Relaxed structures from a DFT study of interstitial H in amorphous In-Ga-Zn oxide (In:Ga:Zn = 2:1:2)

They can include metastable forms and reference structures, such as a clean host or a free molecule. Learned potentials proposed many of the starting structures, and made any amorphous part.

A periodic cell (Ga14HIn28O91Zn28, charge -1), relaxed in r2SCAN:
162
Lattice="12.7405 0 0 0 12.7405 0 0 0 12.7405" pbc="T T T"
O 6.083 7.324 0.12
Ga 3.278 1.365 0.34
Ga 8.072 11.784 0.314
O 1.286 9.556 0.548
O 2.25 12.488 0.519
O 11.947 12.061 0.627
In 1.659 4.802 0.705
O 12.604 3.645 0.839
In 11.024 5.393 0.751
O 0.333 6.494 1.048
O 9.728 7.253 1.043
Zn 4.359 7.667 1.034
Ga 8.281 2.527 1.095
O 3.057 3.161 1.051
O 10.085 1.885 1.248
O 7.776 0.581 1.327
In 7.724 6.514 1.336
O 9.421 10.959 1.338
In 4.857 4.302 1.363
O 3.434 5.962 1.375
O 9.008 4.461 1.559
O 6.453 2.808 1.768
In 0.252 10.732 1.946
In 10.278 0.053 2.202
O 7.559 8.555 2.187
In 9.59 9.026 2.197
In 5.933 0.685 2.296
O 3.834 1.023 2.293
O 11.737 9.032 2.434
O 6.342 5.462 2.458
Zn 12.663 7.185 2.83
O 4.412 8.346 2.844
O 5.288 11.413 2.805
O 11.355 5.233 2.852
In 12.591 3.488 2.955
O 1.706 4.503 3.052
Zn 3.422 12.023 3.07
In 2.834 2.618 3.317
Ga 9.744 4.184 3.307
O 1.898 10.843 3.343
O 0.946 1.768 3.436
Ga 6.645 3.86 3.394
In 3.041 6.126 3.437
In 6.127 9.488 3.386
O 11.721 11.75 3.367
O 4.619 3.694 3.582
Zn 2.855 9.161 3.583
O 8.293 3.008 3.662
O 1.661 7.64 3.739
O 9.086 0.026 3.931
O 10.926 2.775 3.971
Zn 0.069 0.292 4.149
O 9.544 9.224 4.348
Zn 11.523 9.391 4.445
O 6.197 1.262 4.486
O 9.387 5.504 4.651
O 12.031 7.383 4.679
Zn 8.88 11.048 4.676
O 6.9 10.739 4.985
O 3.474 12.495 5.043
In 8.271 1.452 5.13
O 6.534 7.995 5.059
O 6.557 4.276 5.233
O 3.688 6.033 5.33
Ga 10.972 6.118 5.401
O 2.813 2.867 5.619
Zn 0.935 7.932 5.623
O 3.211 9.353 5.631
In 5.48 12.278 5.627
In 4.998 2.817 5.694
O 0.175 9.877 5.703
In 2.043 11.112 5.71
In 8.492 7.978 5.845
Zn 11.095 2.919 5.853
In 5.709 6.157 5.898
Zn 8.337 4.567 6.03
O 0.544 12.665 5.967
O 11.833 4.748 6.228
O 9.989 11.289 6.355
O 9.207 2.867 6.489
Zn 6.097 9.377 6.544
Zn 2.881 4.787 6.555
In 1.602 1.581 6.726
O 10.237 7.275 6.659
O 7.646 0.171 6.942
O 7.662 6.176 6.935
O 5.073 1.226 7.053
In 11.907 11.129 7.114
O 12.39 2.404 7.187
O 4.769 4.458 7.18
Ga 3.273 8.399 7.187
O 1.752 7.402 7.303
O 5.019 7.63 7.291
O 5.403 10.985 7.318
O 7.941 9.418 7.359
Ga 8.482 11.251 7.395
Ga 12.651 4.282 7.836
O 2.221 11.266 7.82
O 1.717 4.615 8.021
Ga 6.496 1.071 8.2
O 6.988 2.882 8.333
In 11.073 7.744 8.44
Zn 8.923 2.945 8.464
O 11.96 9.529 8.518
Ga 5.653 4.085 8.718
O 1.762 1.419 8.767
O 12.195 6.043 8.82
Zn 8.183 6.146 8.809
In 4.028 11.073 8.819
O 12.119 12.302 8.787
O 3.641 8.968 8.952
Ga 5.125 7.38 9.119
H 4.365 0.321 9.245
In 11.755 1.523 9.195
In 1.54 6.383 9.228
O 8.752 11.172 9.188
Zn 1.303 12.291 9.172
O 9.67 1.412 9.341
O 6.258 5.742 9.432
O 12.282 3.546 9.549
O 9.209 4.584 9.517
O 9.277 7.634 9.493
Zn 8.084 9.316 9.529
Zn 3.449 1.557 9.768
O 6.864 0.461 9.925
O 4.624 3.179 9.948
O 3.646 6.48 9.944
O 6.279 8.491 9.98
Ga 8.702 0.032 10.091
Zn 12.732 9.922 10.19
Zn 11.279 5.045 10.336
O 1.18 8.058 10.563
Zn 3.1 8.303 10.741
O 1.184 11.285 10.843
Zn 1.037 2.963 10.854
Zn 3.639 4.649 10.901
O 4.259 11.168 10.863
O 12.393 1.493 11.277
Ga 8.787 4.26 11.336
O 1.753 4.804 11.272
Zn 5.579 12.487 11.323
O 2.477 1.794 11.42
Zn 6.309 6.04 11.415
Zn 5.874 2.704 11.598
O 11.358 6.561 11.635
In 9.626 7.78 11.634
O 8.311 9.349 11.615
O 11.35 9.358 11.62
O 9.289 12.322 11.755
O 10.515 4.016 11.892
O 8.217 5.943 11.876
In 6.2 9.252 11.949
O 7.795 2.877 11.99
Zn 0.607 0.055 12.14
O 5.223 4.559 12.083
O 3.982 8.933 12.319
In 2.743 10.722 12.259
Zn 10.677 11.026 12.28
In 0.116 8.023 12.4
O 5.07 1.196 12.508
Zn 11.331 2.359 12.614
O 6.434 11.212 12.584

A periodic cell (Ga14HIn28O91Zn28, charge -1), relaxed in HSE06:
162
Lattice="12.7405 0 0 0 12.7405 0 0 0 12.7405" pbc="T T T"
O 6.078 7.331 0.125
Ga 3.284 1.366 0.327
Ga 8.061 11.788 0.318
O 1.272 9.559 0.532
O 2.255 12.494 0.494
O 11.943 12.024 0.615
In 1.664 4.803 0.716
O 12.608 3.648 0.846
In 11.021 5.391 0.756
O 0.346 6.496 1.039
Zn 4.351 7.682 1.042
Ga 8.287 2.518 1.089
O 3.067 3.165 1.056
O 9.709 7.251 1.053
O 10.077 1.847 1.246
O 7.755 0.577 1.326
In 7.712 6.533 1.337
O 9.402 10.953 1.348
In 4.859 4.3 1.373
O 3.444 5.961 1.404
O 9.027 4.435 1.569
O 6.468 2.804 1.779
In 0.241 10.714 1.944
In 10.278 0.032 2.201
O 7.561 8.554 2.202
In 9.585 9.022 2.204
In 5.933 0.695 2.312
O 3.84 1.02 2.283
O 6.357 5.447 2.438
O 11.722 9.029 2.449
O 11.371 5.248 2.837
Zn 12.649 7.167 2.834
O 4.423 8.403 2.833
O 5.321 11.419 2.752
In 12.596 3.495 2.947
O 1.706 4.496 3.05
Zn 3.451 12.002 3.052
In 2.838 2.611 3.296
Ga 9.757 4.197 3.312
O 1.896 10.848 3.318
O 11.741 11.78 3.337
O 0.955 1.787 3.418
Ga 6.653 3.86 3.391
In 3.014 6.111 3.445
In 6.134 9.509 3.37
O 4.625 3.661 3.577
Zn 2.841 9.161 3.57
O 8.3 3.037 3.708
O 1.662 7.632 3.717
O 9.106 0.034 3.94
O 10.946 2.819 3.983
Zn 0.113 0.288 4.133
O 9.532 9.222 4.348
O 6.213 1.257 4.487
Zn 11.511 9.356 4.462
O 9.41 5.515 4.653
O 12.056 7.375 4.704
Zn 8.877 11.054 4.685
O 6.889 10.743 4.97
O 3.519 12.429 5.019
In 8.274 1.451 5.124
O 6.534 7.996 5.067
O 6.534 4.296 5.222
O 3.701 6.003 5.311
Ga 10.972 6.139 5.428
O 2.817 2.85 5.622
Zn 0.971 7.98 5.614
O 3.121 9.318 5.636
In 5.498 12.284 5.638
In 4.998 2.822 5.681
O 0.16 9.909 5.7
In 2.055 11.124 5.718
In 8.48 7.985 5.85
Zn 11.073 2.948 5.871
In 5.706 6.167 5.901
Zn 8.326 4.564 5.994
O 0.586 12.685 5.953
O 11.793 4.768 6.282
O 9.989 11.282 6.364
O 9.188 2.859 6.493
Zn 6.102 9.382 6.537
Zn 2.893 4.767 6.558
In 1.577 1.611 6.735
O 10.233 7.318 6.656
O 7.646 0.158 6.943
O 7.665 6.175 6.928
O 5.098 1.236 7.029
In 11.9 11.122 7.115
O 12.386 2.421 7.196
O 4.778 4.45 7.175
Ga 3.267 8.412 7.209
O 1.751 7.415 7.314
O 5.004 7.627 7.292
O 5.373 10.974 7.3
O 7.937 9.425 7.353
Ga 8.49 11.249 7.405
O 2.233 11.251 7.82
Ga 12.647 4.291 7.857
O 1.706 4.643 8.017
Ga 6.498 1.069 8.198
O 6.982 2.875 8.352
In 11.065 7.746 8.441
Zn 8.915 2.932 8.475
O 11.944 9.528 8.52
Ga 5.654 4.086 8.715
O 12.126 12.331 8.741
O 1.776 1.413 8.753
Zn 8.183 6.133 8.806
O 12.194 6.064 8.843
In 4.029 11.079 8.816
O 3.651 8.975 8.959
Ga 5.123 7.377 9.116
H 4.394 0.332 9.224
In 11.755 1.528 9.208
In 1.538 6.41 9.206
O 8.76 11.162 9.192
Zn 1.299 12.286 9.152
O 9.678 1.4 9.347
O 6.251 5.743 9.433
O 9.201 4.574 9.532
O 9.285 7.62 9.497
Zn 8.09 9.304 9.539
O 12.28 3.546 9.556
Zn 3.452 1.572 9.762
O 6.871 0.442 9.909
O 4.627 3.198 9.947
O 3.639 6.486 9.936
O 6.269 8.487 9.984
Ga 8.703 0.021 10.091
Zn 12.732 9.895 10.195
Zn 11.281 5.046 10.348
O 1.182 8.047 10.57
Zn 3.106 8.299 10.743
O 4.212 11.201 10.848
O 1.168 11.281 10.829
Zn 1.033 2.968 10.881
Zn 3.635 4.653 10.905
O 12.389 1.493 11.28
O 1.759 4.798 11.308
Zn 5.572 12.48 11.315
O 2.487 1.812 11.417
Ga 8.791 4.263 11.35
Zn 6.307 6.032 11.425
Zn 5.872 2.714 11.605
In 9.628 7.762 11.64
O 8.312 9.31 11.615
O 11.351 9.333 11.626
O 11.348 6.554 11.661
O 9.275 12.3 11.753
O 10.514 4.019 11.905
O 8.211 5.938 11.892
In 6.209 9.236 11.948
O 7.796 2.884 11.997
Zn 0.591 0.036 12.137
O 5.216 4.563 12.099
In 2.724 10.729 12.246
O 3.98 8.951 12.316
Zn 10.66 11.002 12.283
In 0.119 8.012 12.399
O 5.066 1.2 12.486
O 6.449 11.191 12.538
Zn 11.329 2.363 12.626

A periodic cell (Ga14In28O91Zn28), relaxed in r2SCAN:
161
Lattice="12.7405 0 0 0 12.7405 0 0 0 12.7405" pbc="T T T"
O 6.041 7.283 0.112
Ga 3.23 1.42 0.265
Ga 8.012 11.8 0.335
O 2.223 12.552 0.438
O 1.339 9.552 0.529
O 11.906 11.98 0.62
In 1.664 4.807 0.726
In 11.029 5.346 0.74
O 12.655 3.538 0.798
O 3.064 3.174 1.024
O 0.315 6.459 1.04
O 9.741 7.212 1.045
Zn 4.309 7.75 0.983
Ga 8.253 2.517 1.134
O 10.046 1.82 1.247
O 7.676 0.576 1.346
In 4.861 4.379 1.343
In 7.74 6.518 1.322
O 9.367 10.947 1.338
O 3.418 6.028 1.364
O 9.001 4.381 1.549
O 6.397 2.818 1.81
In 0.251 10.67 1.944
O 7.554 8.61 2.1
In 10.274 0.003 2.201
In 9.61 9.004 2.173
In 5.864 0.732 2.347
O 3.773 1.039 2.344
O 11.761 8.969 2.435
O 6.403 5.491 2.465
O 4.478 8.493 2.74
O 11.354 5.095 2.812
Zn 0.012 7.12 2.823
In 12.595 3.376 2.927
O 1.664 4.482 3.026
O 5.223 11.557 3.216
Zn 3.295 12.115 3.19
In 2.868 2.674 3.338
Ga 9.756 4.086 3.295
O 11.718 11.711 3.339
Ga 6.628 3.886 3.401
In 6.183 9.47 3.43
O 1.905 10.792 3.367
O 4.522 3.973 3.466
In 3.117 5.977 3.478
Zn 2.893 9.094 3.579
O 0.998 1.771 3.688
O 8.266 2.96 3.658
O 1.747 7.549 3.744
O 9.049 12.709 3.908
O 10.934 2.652 3.971
Zn 0.006 0.258 4.163
O 9.56 9.14 4.327
Zn 11.526 9.21 4.462
O 6.142 1.299 4.587
O 9.422 5.401 4.647
O 12.085 7.221 4.642
Zn 8.943 10.987 4.666
O 6.575 7.924 5.039
O 6.977 10.664 5.028
In 8.297 1.407 5.13
O 6.531 4.208 5.243
O 3.263 12.592 5.238
Ga 11.006 5.992 5.405
O 3.694 6.083 5.414
In 5.407 12.197 5.51
O 2.955 2.881 5.601
Zn 0.963 7.775 5.62
O 3.298 9.306 5.616
O 0.152 9.699 5.717
In 1.961 10.944 5.694
In 8.525 7.909 5.846
In 5.068 2.738 5.886
Zn 11.206 2.794 5.858
In 5.742 6.113 5.913
Zn 8.36 4.479 6.016
O 0.465 12.499 5.957
O 11.891 4.64 6.242
O 10.007 11.229 6.347
In 1.804 1.333 6.47
O 9.285 2.801 6.475
Zn 6.14 9.327 6.541
Zn 2.925 4.766 6.6
O 10.293 7.212 6.62
O 7.693 0.137 6.921
O 7.705 6.098 6.922
Ga 3.314 8.275 7.135
In 11.917 11.049 7.114
O 5.021 1.095 7.212
O 12.577 2.285 7.158
O 4.808 4.44 7.234
O 5.394 10.96 7.243
O 1.784 7.308 7.314
O 5.095 7.6 7.303
O 7.971 9.353 7.364
Ga 8.495 11.197 7.372
Ga 0.022 4.145 7.816
O 2.099 10.963 7.809
O 1.803 4.537 8.095
Ga 6.57 1.014 8.167
O 7.018 2.851 8.218
Zn 8.959 2.911 8.44
In 11.116 7.652 8.416
O 2.142 1.07 8.489
O 11.886 9.485 8.54
Ga 5.741 4.073 8.743
In 3.969 10.937 8.673
O 12.234 5.962 8.813
Zn 8.22 6.107 8.798
O 12.143 12.246 8.79
O 3.689 8.868 8.941
Ga 5.152 7.377 9.143
Zn 1.332 12.18 9.13
In 11.747 1.452 9.163
O 8.717 11.147 9.177
O 9.66 1.365 9.337
In 1.557 6.314 9.279
O 6.309 5.726 9.441
O 12.288 3.46 9.523
O 9.209 4.529 9.53
O 9.314 7.581 9.479
Zn 8.126 9.267 9.511
Zn 3.333 1.858 9.637
O 6.83 0.448 9.915
O 4.709 3.139 9.955
O 3.693 6.449 9.989
O 6.316 8.489 9.998
Ga 8.678 12.737 10.089
Zn 12.675 9.889 10.19
Zn 11.274 4.989 10.295
O 1.198 8.024 10.568
O 4 11.651 10.581
Zn 3.104 8.271 10.751
O 1.111 11.252 10.837
Zn 3.636 4.623 10.93
Zn 0.905 3.021 11.017
O 12.359 1.454 11.268
O 2.47 1.936 11.343
O 1.74 4.839 11.277
Zn 5.561 12.487 11.317
Ga 8.79 4.224 11.357
Zn 6.322 6.011 11.41
O 11.389 6.503 11.622
In 9.675 7.724 11.616
O 8.392 9.323 11.618
Zn 5.883 2.665 11.653
O 11.351 9.311 11.651
O 9.231 12.298 11.765
O 10.529 3.975 11.881
O 8.226 5.918 11.886
O 7.791 2.846 12.015
In 6.327 9.182 11.998
O 5.234 4.532 12.069
Zn 0.511 12.728 12.127
O 4.048 9.092 12.211
In 2.732 10.796 12.159
Zn 10.592 10.96 12.283
In 0.142 8.004 12.404
O 5.035 1.174 12.537
Zn 11.273 2.295 12.611
O 6.381 11.184 12.554

A periodic cell (Ga14HIn28O91Zn28, charge +1), relaxed in r2SCAN:
162
Lattice="12.7405 0 0 0 12.7405 0 0 0 12.7405" pbc="T T T"
O 6.028 7.228 0.043
Ga 8.09 11.667 0.241
Ga 3.262 1.447 0.332
O 2.229 12.614 0.377
O 11.896 12.011 0.597
In 1.651 4.813 0.68
O 12.59 3.692 0.838
In 11.028 5.377 0.787
O 1.45 9.576 0.771
Zn 4.324 7.674 0.871
Ga 8.337 2.594 1.097
O 3.034 3.206 1.072
O 0.383 6.498 1.104
O 9.724 7.209 1.052
O 7.853 0.505 1.244
O 10.103 1.924 1.276
In 7.724 6.449 1.301
In 4.836 4.305 1.429
O 3.427 5.996 1.36
O 9.383 10.902 1.355
O 9.012 4.447 1.625
O 6.519 2.753 1.815
In 5.876 0.661 1.865
In 0.044 10.794 2.015
O 7.519 8.525 2.066
In 10 0.099 2.246
O 3.815 1.058 2.242
In 9.568 8.98 2.195
O 6.349 5.431 2.458
O 11.714 8.99 2.482
O 4.333 8.581 2.579
Zn 2.509 9.202 2.579
In 12.6 3.491 2.948
O 11.359 5.232 2.889
Zn 12.652 7.104 2.889
O 5.332 11.584 2.905
Zn 3.315 12.098 2.976
O 1.712 4.493 3.11
O 0.912 1.717 3.231
O 1.796 10.918 3.232
In 6.106 9.415 3.295
In 2.794 2.57 3.398
Ga 6.644 3.844 3.436
Ga 9.757 4.172 3.384
In 2.982 6.153 3.418
O 11.499 11.873 3.353
O 4.614 3.656 3.572
O 1.705 7.756 3.593
O 8.285 3.036 3.807
O 8.804 0.043 3.99
O 10.963 2.756 4.022
Zn 12.56 0.484 4.11
O 9.529 9.155 4.348
Zn 11.488 9.176 4.53
O 9.441 5.525 4.719
Zn 8.928 11.02 4.663
O 12.207 7.284 4.775
O 6.936 10.599 4.886
O 3.432 12.42 4.939
O 6.54 7.928 4.99
O 6.06 1.428 5.074
In 5.5 12.153 5.085
In 8.179 1.479 5.297
O 6.515 4.362 5.254
O 3.712 6.001 5.278
Ga 11.057 6.081 5.479
In 1.871 11.121 5.473
O 2.82 2.547 5.636
Zn 1.192 8.051 5.552
In 4.85 3.031 5.718
O 0.118 9.851 5.683
In 8.522 7.887 5.814
O 2.969 9.348 5.848
O 0.361 12.661 5.839
Zn 11.152 2.861 5.915
In 5.693 6.207 5.917
Zn 8.325 4.552 6.022
O 11.855 4.693 6.317
H 4.135 10.279 6.287
O 9.96 11.316 6.349
O 9.24 2.861 6.522
Zn 6.19 9.289 6.471
O 10.295 7.3 6.664
O 4.927 10.741 6.74
Zn 2.807 5.307 6.804
In 1.655 1.292 6.874
O 7.457 0.001 7.027
O 7.662 6.193 6.957
In 11.895 11.16 7.082
O 12.465 2.332 7.232
O 4.695 4.539 7.255
O 1.891 7.162 7.326
O 7.929 9.39 7.333
O 5.004 7.703 7.363
Ga 3.218 8.412 7.401
Ga 8.496 11.207 7.415
O 2.131 11.867 7.581
Ga 12.735 4.218 7.871
O 6.858 2.738 8.023
O 4.655 0.626 8.227
O 1.787 4.521 8.17
Ga 6.448 0.933 8.316
Zn 8.808 2.88 8.44
In 11.181 7.703 8.438
O 12.019 9.52 8.479
In 3.921 11.386 8.539
Ga 5.69 4.028 8.694
Zn 8.279 6.127 8.797
O 12.063 12.293 8.79
O 12.285 6.027 8.903
O 3.375 9.413 8.922
O 1.724 1.45 8.998
Ga 5.309 7.246 9.132
In 11.689 1.514 9.18
O 8.731 11.122 9.209
O 9.619 1.375 9.308
Zn 1.21 12.28 9.286
O 6.335 5.656 9.444
O 9.101 4.488 9.477
In 1.62 6.232 9.5
O 9.36 7.609 9.503
Zn 8.144 9.257 9.526
O 12.254 3.516 9.559
Zn 3.579 1.432 9.707
O 3.724 6.696 9.904
O 6.286 8.564 9.916
O 4.859 3.026 9.96
O 6.931 0.503 10.074
Ga 8.742 12.725 10.11
Zn 0.018 9.774 10.183
Zn 11.438 5.038 10.438
Zn 1.105 2.814 10.606
Zn 3.179 8.465 10.606
O 3.919 11.875 10.59
O 1.241 8.064 10.663
O 1.089 11.208 10.885
Zn 3.575 4.04 11.13
O 1.794 4.81 11.229
O 12.43 1.485 11.271
Ga 8.821 4.25 11.3
Zn 5.602 12.435 11.3
O 2.78 2.142 11.376
Zn 6.265 5.844 11.442
Zn 6.009 2.588 11.596
In 9.703 7.732 11.646
O 8.386 9.319 11.637
O 11.442 6.541 11.709
O 11.414 9.292 11.684
O 9.338 12.248 11.747
O 10.528 4.018 11.896
O 8.207 5.913 11.873
O 7.867 2.865 12.01
In 6.318 9.138 11.958
O 5.219 4.394 12.145
Zn 0.491 0.002 12.164
O 4.069 9.159 12.185
In 2.758 10.845 12.157
Zn 10.682 10.951 12.265
In 0.21 8.053 12.51
O 6.401 11.151 12.538
O 5.116 1.133 12.592
Zn 11.377 2.366 12.625

A periodic cell (Ga14HIn28O91Zn28, charge +1), relaxed in HSE06:
162
Lattice="12.7405 0 0 0 12.7405 0 0 0 12.7405" pbc="T T T"
O 6.03 7.246 0.042
Ga 8.083 11.647 0.248
Ga 3.264 1.447 0.318
O 2.251 12.606 0.351
O 11.927 11.963 0.565
In 1.65 4.817 0.681
O 12.593 3.698 0.84
In 11.022 5.374 0.788
O 1.44 9.568 0.761
Zn 4.329 7.682 0.885
O 3.039 3.219 1.046
Ga 8.349 2.601 1.098
O 0.403 6.504 1.093
O 9.706 7.211 1.059
O 7.843 0.47 1.259
O 10.09 1.889 1.273
In 7.713 6.47 1.298
In 4.829 4.307 1.437
O 3.434 5.997 1.39
O 9.376 10.884 1.364
O 9.028 4.429 1.64
In 5.868 0.668 1.844
O 6.542 2.735 1.825
In 0.032 10.779 2.009
O 7.524 8.513 2.104
O 3.805 1.069 2.223
In 9.563 8.971 2.211
In 9.952 0.089 2.263
O 6.363 5.412 2.43
O 11.7 8.99 2.496
O 4.34 8.643 2.558
Zn 2.492 9.199 2.579
In 12.601 3.497 2.938
O 11.373 5.246 2.867
Zn 12.639 7.099 2.887
O 5.338 11.617 2.891
Zn 3.309 12.098 2.953
O 1.715 4.475 3.108
O 0.91 1.733 3.228
O 1.777 10.921 3.219
In 6.107 9.421 3.293
O 11.495 11.9 3.31
In 2.791 2.559 3.392
Ga 6.654 3.843 3.427
Ga 9.769 4.181 3.392
In 2.951 6.132 3.429
O 4.62 3.625 3.553
O 1.705 7.742 3.59
O 8.285 3.059 3.851
O 8.812 0.056 4.027
O 10.98 2.799 4.03
Zn 12.573 0.476 4.094
O 9.517 9.156 4.356
Zn 11.479 9.162 4.542
O 9.465 5.526 4.723
Zn 8.91 11.022 4.688
O 12.21 7.281 4.786
O 6.908 10.613 4.87
O 3.428 12.398 4.91
O 6.546 7.939 5.001
O 6.054 1.424 5.138
In 5.48 12.163 5.054
O 6.494 4.381 5.238
In 8.165 1.484 5.319
O 3.734 5.968 5.257
Ga 11.056 6.096 5.504
Zn 1.194 8.068 5.549
In 1.868 11.127 5.465
O 2.83 2.514 5.621
In 4.838 3.049 5.697
O 0.113 9.868 5.682
In 8.516 7.904 5.834
O 2.95 9.359 5.848
O 0.371 12.664 5.829
Zn 11.134 2.892 5.931
In 5.699 6.22 5.906
Zn 8.315 4.551 5.991
H 4.131 10.303 6.284
O 11.837 4.713 6.358
O 9.968 11.293 6.363
O 9.227 2.861 6.533
Zn 6.183 9.308 6.465
O 10.293 7.326 6.669
O 4.917 10.756 6.73
Zn 2.828 5.339 6.827
In 1.64 1.297 6.864
O 7.665 6.196 6.949
O 7.501 0.015 7.057
In 11.897 11.154 7.082
O 12.467 2.342 7.233
O 4.701 4.526 7.25
O 1.905 7.165 7.313
O 7.919 9.407 7.327
O 4.996 7.698 7.35
Ga 3.218 8.422 7.392
Ga 8.513 11.212 7.436
O 2.151 11.883 7.565
Ga 0.001 4.218 7.882
O 6.867 2.738 8.057
O 4.677 0.613 8.249
O 1.783 4.544 8.178
Ga 6.463 0.932 8.324
In 11.176 7.705 8.444
Zn 8.815 2.869 8.458
O 12.008 9.518 8.48
In 3.921 11.392 8.535
Ga 5.692 4.029 8.692
Zn 8.278 6.115 8.795
O 12.08 12.313 8.757
O 12.287 6.047 8.926
O 3.383 9.422 8.904
O 1.733 1.459 8.976
Ga 5.303 7.243 9.115
In 11.696 1.516 9.182
O 8.748 11.114 9.221
O 9.637 1.367 9.328
Zn 1.218 12.285 9.264
O 6.326 5.66 9.443
O 9.098 4.485 9.494
In 1.617 6.228 9.514
O 9.366 7.599 9.507
Zn 8.148 9.249 9.535
O 12.252 3.516 9.559
Zn 3.584 1.467 9.676
O 3.715 6.702 9.878
O 6.277 8.558 9.902
O 4.864 3.043 9.966
O 6.945 0.489 10.075
Ga 8.749 12.717 10.119
Zn 0.019 9.76 10.185
Zn 11.43 5.038 10.442
Zn 1.105 2.811 10.609
Zn 3.176 8.466 10.583
O 3.934 11.832 10.585
O 1.239 8.051 10.666
O 1.107 11.2 10.856
Zn 3.578 4.029 11.156
O 1.8 4.814 11.241
O 12.436 1.481 11.268
Ga 8.822 4.252 11.314
Zn 5.603 12.425 11.294
O 2.785 2.138 11.365
Zn 6.263 5.847 11.448
Zn 6.011 2.596 11.606
O 8.37 9.281 11.636
O 11.424 6.532 11.732
In 9.7 7.723 11.653
O 11.415 9.268 11.681
O 9.325 12.218 11.752
O 10.525 4.016 11.908
O 8.201 5.905 11.891
In 6.297 9.135 11.928
O 7.87 2.87 12.021
In 2.755 10.838 12.143
Zn 0.501 12.724 12.147
O 5.223 4.398 12.164
O 4.053 9.155 12.171
Zn 10.676 10.93 12.273
In 0.213 8.047 12.504
O 6.407 11.128 12.521
O 5.118 1.13 12.585
Zn 11.379 2.364 12.632

A periodic cell (Ga14HIn28O91Zn28, charge +1), relaxed in r2SCAN:
162
Lattice="12.7405 0 0 0 12.7405 0 0 0 12.7405" pbc="T T T"
O 5.978 7.24 0.084
Ga 8.095 11.643 0.228
Ga 3.268 1.456 0.296
O 2.232 12.607 0.457
O 1.294 9.625 0.558
O 11.875 12.011 0.627
In 1.654 4.809 0.657
O 12.622 3.645 0.797
In 11.049 5.367 0.761
Zn 4.253 7.737 0.934
O 9.738 7.183 1.028
Ga 8.348 2.556 1.098
O 3.047 3.193 1.07
O 0.358 6.474 1.066
O 7.856 0.491 1.226
O 10.122 1.892 1.271
In 7.732 6.427 1.283
O 9.381 10.867 1.341
In 4.851 4.317 1.409
O 3.415 5.986 1.356
O 9.015 4.42 1.605
In 5.884 0.651 1.83
O 6.515 2.74 1.81
In 0.064 10.666 1.955
O 7.558 8.461 2.087
In 10.07 0.043 2.213
In 9.582 8.946 2.197
O 3.85 1.041 2.257
O 6.361 5.422 2.45
O 11.702 8.926 2.472
O 5.426 11.371 2.493
O 4.394 8.465 2.737
Zn 2.857 12.287 2.785
In 12.607 3.393 2.889
O 11.388 5.171 2.855
Zn 12.653 7.079 2.875
O 1.691 4.437 3.113
O 0.978 1.599 3.156
In 6.191 9.336 3.345
O 1.744 10.84 3.261
H 4.87 11.528 3.284
O 11.534 11.76 3.344
In 2.815 2.588 3.37
Ga 6.665 3.84 3.418
Ga 9.783 4.146 3.354
In 2.989 6.079 3.418
Zn 2.799 9.196 3.457
O 4.614 3.68 3.561
O 1.678 7.637 3.65
O 8.3 3.019 3.778
O 8.875 0.054 3.963
O 10.988 2.703 3.993
Zn 12.604 0.378 4.066
O 9.519 9.18 4.356
Zn 11.495 9.247 4.499
O 9.455 5.486 4.691
Zn 8.88 11.036 4.656
O 3.703 12.039 4.654
O 12.129 7.315 4.755
O 6.87 10.687 4.841
O 6.569 7.954 5.045
O 6.064 1.425 5.098
O 6.533 4.356 5.236
In 8.205 1.478 5.261
O 3.747 5.964 5.269
Ga 11.042 6.068 5.472
O 2.88 2.394 5.574
Zn 1.081 7.984 5.609
In 1.987 11.134 5.556
In 5.551 12.199 5.612
In 4.862 3.047 5.706
O 2.888 9.228 5.651
O 0.131 9.868 5.689
O 0.453 12.657 5.806
Zn 11.159 2.863 5.881
In 5.719 6.201 5.91
In 8.544 7.92 5.858
Zn 8.339 4.551 6.014
O 11.892 4.686 6.268
O 9.924 11.349 6.35
O 9.257 2.863 6.509
Zn 6.13 9.287 6.524
O 10.276 7.229 6.704
Zn 2.827 5.361 6.819
In 1.618 1.347 6.888
O 7.471 0.061 7.03
O 7.663 6.178 6.954
In 11.87 11.15 7.044
O 5.28 10.835 7.135
O 12.451 2.337 7.218
O 4.702 4.53 7.251
O 1.914 7.177 7.32
O 4.979 7.682 7.347
Ga 3.236 8.471 7.29
O 7.95 9.386 7.332
Ga 8.461 11.212 7.423
O 2.255 11.93 7.551
Ga 12.724 4.234 7.856
O 6.907 2.784 8.065
O 1.785 4.519 8.138
O 4.672 0.694 8.197
Ga 6.464 0.991 8.355
Zn 8.858 2.904 8.437
In 11.166 7.712 8.459
O 11.988 9.535 8.472
In 3.993 11.356 8.599
Ga 5.705 4.052 8.695
O 12.116 12.311 8.713
Zn 8.274 6.127 8.796
O 12.275 6.019 8.865
O 3.271 9.403 8.862
O 1.71 1.477 8.991
Ga 5.274 7.248 9.123
In 11.699 1.505 9.174
O 8.68 11.145 9.217
Zn 1.255 12.286 9.237
O 9.629 1.377 9.311
O 6.334 5.678 9.447
O 12.244 3.514 9.541
O 9.15 4.512 9.496
In 1.61 6.24 9.469
O 9.333 7.619 9.499
Zn 8.105 9.266 9.525
Zn 3.573 1.485 9.651
O 4.857 3.047 9.949
O 3.715 6.674 9.92
O 6.236 8.576 9.906
Ga 8.735 0.001 10.124
O 6.928 0.55 10.104
Zn 0.011 9.805 10.17
Zn 11.36 5.027 10.377
Zn 1.088 2.833 10.619
O 1.212 8.059 10.602
Zn 3.152 8.468 10.567
O 3.901 11.857 10.624
O 1.074 11.266 10.847
Zn 3.577 4.062 11.105
O 1.79 4.801 11.208
O 12.435 1.471 11.26
Ga 8.807 4.252 11.319
Zn 5.59 12.435 11.296
O 2.776 2.134 11.355
Zn 6.223 5.886 11.449
Zn 6.017 2.587 11.574
In 9.681 7.737 11.635
O 8.344 9.302 11.631
O 11.369 9.286 11.624
O 11.416 6.529 11.655
O 9.351 12.247 11.747
O 10.521 4.008 11.895
O 8.171 5.912 11.869
O 7.871 2.849 12.01
In 6.273 9.13 11.954
O 5.221 4.391 12.13
O 4.025 9.137 12.185
In 2.702 10.819 12.163
Zn 0.471 12.727 12.181
Zn 10.691 10.94 12.256
In 0.178 8.024 12.444
O 6.416 11.148 12.485
O 5.11 1.141 12.581
Zn 11.362 2.35 12.598
